Relaxed structures: Fm-3m CaO(100) on R-3m GaGeTe(0001)

6 cells of CaO(100) on 5 of GaGeTe(0001), with [01-1] along [10-10]; the film is strained by +3.6% and −0.3% in the plane and −0.6% along its normal. The learned potential PET-MAD placed the film on the substrate, for up to three pairs of terminations. DFT then relaxed up to 6 Å on each side of the interface, with the rest of the substrate held and the rest of the film rigid, and the same atoms of each slab alone.

The interface (48 Ca, 20 Ga, 20 Ge, 48 O and 20 Te atoms), relaxed in r2SCAN+rVV10:
156
Lattice="0 7.0215 0 -10.1347 -3.5107 0 0 0 53.76" pbc="T T F"
Te -10.127 -3.508 6.948
Te -8.1 0.002 6.948
Te -4.046 0.002 6.948
Te -6.073 3.513 6.948
Te -2.019 3.513 6.948
Ga -8.101 -2.338 8.204
Ga -10.128 1.173 8.204
Ga -6.074 1.173 8.204
Ga -2.021 1.173 8.204
Ga -4.047 4.684 8.204
Ge -8.107 -2.341 10.628
Ge -6.08 1.17 10.628
Ge -2.026 1.17 10.628
Ge -4.053 4.681 10.628
Ge 0.001 4.681 10.628
Ge -6.081 -1.17 11.44
Ge -8.108 2.34 11.44
Ge -4.054 2.341 11.44
Ge 0 2.341 11.44
Ge -2.027 5.851 11.44
Ga -6.081 -1.17 13.864
Ga -8.108 2.34 13.864
Ga -4.054 2.341 13.864
Ga 0 2.341 13.864
Ga -2.027 5.851 13.864
Te -8.108 0 15.124
Te -4.054 0 15.124
Te 0 0 15.124
Te -6.081 3.511 15.124
Te -2.027 3.511 15.124
Te -6.081 -1.17 18.69
Te -8.108 2.34 18.69
Te -4.054 2.341 18.69
Te 0 2.341 18.69
Te -2.027 5.851 18.69
Ga -8.108 0 19.95
Ga -4.054 0 19.95
Ga 0 0 19.95
Ga -6.081 3.511 19.95
Ga -2.027 3.511 19.95
Ge -8.108 0 22.374
Ge -4.054 0 22.374
Ge 0 0 22.374
Ge -6.081 3.511 22.374
Ge -2.027 3.511 22.374
Ge -8.105 -2.34 23.17
Ge -10.133 1.17 23.169
Ge -6.079 1.173 23.174
Ge -2.025 1.173 23.175
Ge -4.052 4.68 23.167
Ga -8.122 -2.352 25.597
Ga -10.12 1.157 25.596
Ga -6.07 1.163 25.605
Ga -2.034 1.163 25.607
Ga -4.054 4.666 25.591
Te -6.081 -1.18 26.84
Te -2.024 5.84 26.839
Te -8.105 2.34 26.862
Te -4.053 2.347 26.879
Te -0.001 2.34 26.866
Ca -9.06 -1.092 30.215
Ca -5.681 -1.093 30.22
O -7.372 0.66 30.24
O -3.994 0.659 30.241
O -0.618 0.659 30.24
Ca -9.064 2.418 30.216
Ca -5.684 2.419 30.212
Ca -2.305 2.419 30.212
O -7.373 4.173 30.24
O -3.994 4.174 30.242
O -0.616 4.173 30.24
Ca -2.307 5.928 30.222
O -9.062 -1.093 32.55
O -5.684 2.418 32.546
O -2.305 2.418 32.546
O -5.684 -1.093 32.555
Ca -7.373 0.663 32.556
Ca -3.995 0.663 32.557
Ca -0.616 0.663 32.556
O -9.062 2.418 32.551
Ca -7.373 4.173 32.556
Ca -3.995 4.173 32.557
Ca -0.616 4.173 32.556
O -2.305 5.929 32.556
Ca -9.062 -1.093 34.926
Ca -5.684 -1.093 34.926
O -7.373 0.663 34.926
O -3.995 0.663 34.926
O -0.616 0.663 34.926
Ca -9.062 2.418 34.926
Ca -5.684 2.418 34.926
Ca -2.305 2.418 34.926
O -7.373 4.173 34.926
O -3.995 4.173 34.926
O -0.616 4.173 34.926
Ca -2.305 5.929 34.926
O -9.062 -1.093 37.309
O -5.684 -1.093 37.309
Ca -7.373 0.663 37.309
Ca -3.995 0.663 37.309
Ca -0.616 0.663 37.309
O -9.062 2.418 37.309
O -5.684 2.418 37.309
O -2.305 2.418 37.309
Ca -7.373 4.173 37.309
Ca -3.995 4.173 37.309
Ca -0.616 4.173 37.309
O -2.305 5.929 37.309
Ca -9.062 -1.093 39.691
Ca -5.684 -1.093 39.691
O -7.373 0.663 39.691
O -3.995 0.663 39.691
O -0.616 0.663 39.691
Ca -9.062 2.418 39.691
Ca -5.684 2.418 39.691
Ca -2.305 2.418 39.691
O -7.373 4.173 39.691
O -3.995 4.173 39.691
O -0.616 4.173 39.691
Ca -2.305 5.929 39.691
O -9.062 -1.093 42.074
O -5.684 -1.093 42.074
Ca -7.373 0.663 42.074
Ca -3.995 0.663 42.074
Ca -0.616 0.663 42.074
O -9.062 2.418 42.074
O -5.684 2.418 42.074
O -2.305 2.418 42.074
Ca -7.373 4.173 42.074
Ca -3.995 4.173 42.074
Ca -0.616 4.173 42.074
O -2.305 5.929 42.074
Ca -9.06 -1.093 44.449
Ca -5.682 -1.093 44.449
O -7.375 0.662 44.441
O -3.996 0.662 44.441
O -0.618 0.662 44.441
Ca -9.06 2.418 44.449
Ca -5.682 2.418 44.449
Ca -2.304 2.418 44.449
O -7.375 4.173 44.441
O -3.996 4.173 44.441
O -0.618 4.173 44.441
Ca -2.304 5.928 44.449
O -9.063 -1.096 46.763
O -5.685 -1.096 46.763
Ca -7.372 0.66 46.789
Ca -3.994 0.66 46.789
Ca -0.616 0.66 46.789
O -9.063 2.414 46.763
O -5.685 2.414 46.763
O -2.307 2.414 46.763
Ca -7.372 4.171 46.789
Ca -3.994 4.171 46.789
Ca -0.616 4.171 46.789
O -2.307 5.925 46.763

The strained slab of Fm-3m CaO(100) alone (48 Ca and 48 O atoms), relaxed in r2SCAN+rVV10:
96
Lattice="0 7.0215 0 -10.1347 -3.5107 0 0 0 30.24" pbc="T T F"
Ca -9.06 -1.085 6.84
Ca -5.682 -1.085 6.84
Ca -9.06 2.426 6.84
Ca -5.682 2.426 6.84
Ca -2.304 2.426 6.84
Ca -2.304 5.937 6.84
O -7.372 0.67 6.859
O -3.994 0.67 6.859
O -0.616 0.67 6.859
O -7.372 4.181 6.859
O -3.994 4.181 6.859
O -0.616 4.181 6.859
O -9.061 -1.084 9.167
O -5.683 -1.084 9.167
Ca -7.372 0.671 9.177
Ca -3.993 0.671 9.177
Ca -0.615 0.671 9.177
O -9.061 2.426 9.167
O -5.683 2.426 9.167
O -2.304 2.426 9.167
Ca -7.372 4.181 9.177
Ca -3.993 4.181 9.177
Ca -0.615 4.182 9.177
O -2.304 5.937 9.167
Ca -9.06 -1.084 11.546
Ca -5.682 -1.084 11.546
O -7.371 0.671 11.546
O -3.993 0.671 11.546
O -0.615 0.672 11.546
Ca -9.06 2.427 11.546
Ca -5.682 2.427 11.546
Ca -2.304 2.427 11.546
O -7.371 4.182 11.546
O -3.993 4.182 11.546
O -0.615 4.182 11.546
Ca -2.304 5.938 11.546
O -9.06 -1.084 13.929
O -5.682 -1.084 13.929
Ca -7.371 0.671 13.929
Ca -3.993 0.671 13.929
Ca -0.615 0.672 13.929
O -9.06 2.427 13.929
O -5.682 2.427 13.929
O -2.304 2.427 13.929
Ca -7.371 4.182 13.929
Ca -3.993 4.182 13.929
Ca -0.615 4.182 13.929
O -2.304 5.938 13.929
Ca -9.06 -1.084 16.312
Ca -5.682 -1.084 16.312
O -7.371 0.671 16.312
O -3.993 0.671 16.312
O -0.615 0.672 16.312
Ca -9.06 2.427 16.312
Ca -5.682 2.427 16.312
Ca -2.304 2.427 16.312
O -7.371 4.182 16.312
O -3.993 4.182 16.312
O -0.615 4.182 16.312
Ca -2.304 5.938 16.312
O -9.06 -1.084 18.695
O -5.682 -1.084 18.695
Ca -7.371 0.671 18.695
Ca -3.993 0.671 18.695
Ca -0.615 0.672 18.695
O -9.06 2.427 18.695
O -5.682 2.427 18.695
O -2.304 2.427 18.695
Ca -7.371 4.182 18.695
Ca -3.993 4.182 18.695
Ca -0.615 4.182 18.695
O -2.304 5.938 18.695
Ca -9.059 -1.084 21.069
Ca -5.681 -1.084 21.069
O -7.373 0.671 21.061
O -3.995 0.671 21.061
O -0.617 0.671 21.061
Ca -9.059 2.427 21.069
Ca -5.681 2.427 21.069
Ca -2.302 2.427 21.069
O -7.373 4.181 21.061
O -3.995 4.181 21.061
O -0.617 4.181 21.061
Ca -2.302 5.937 21.069
O -9.062 -1.087 23.384
O -5.684 -1.087 23.384
Ca -7.371 0.669 23.41
Ca -3.993 0.669 23.41
Ca -0.614 0.669 23.41
O -9.062 2.423 23.384
O -5.684 2.423 23.384
O -2.305 2.423 23.384
Ca -7.371 4.18 23.41
Ca -3.993 4.18 23.41
Ca -0.614 4.18 23.41
O -2.305 5.934 23.384
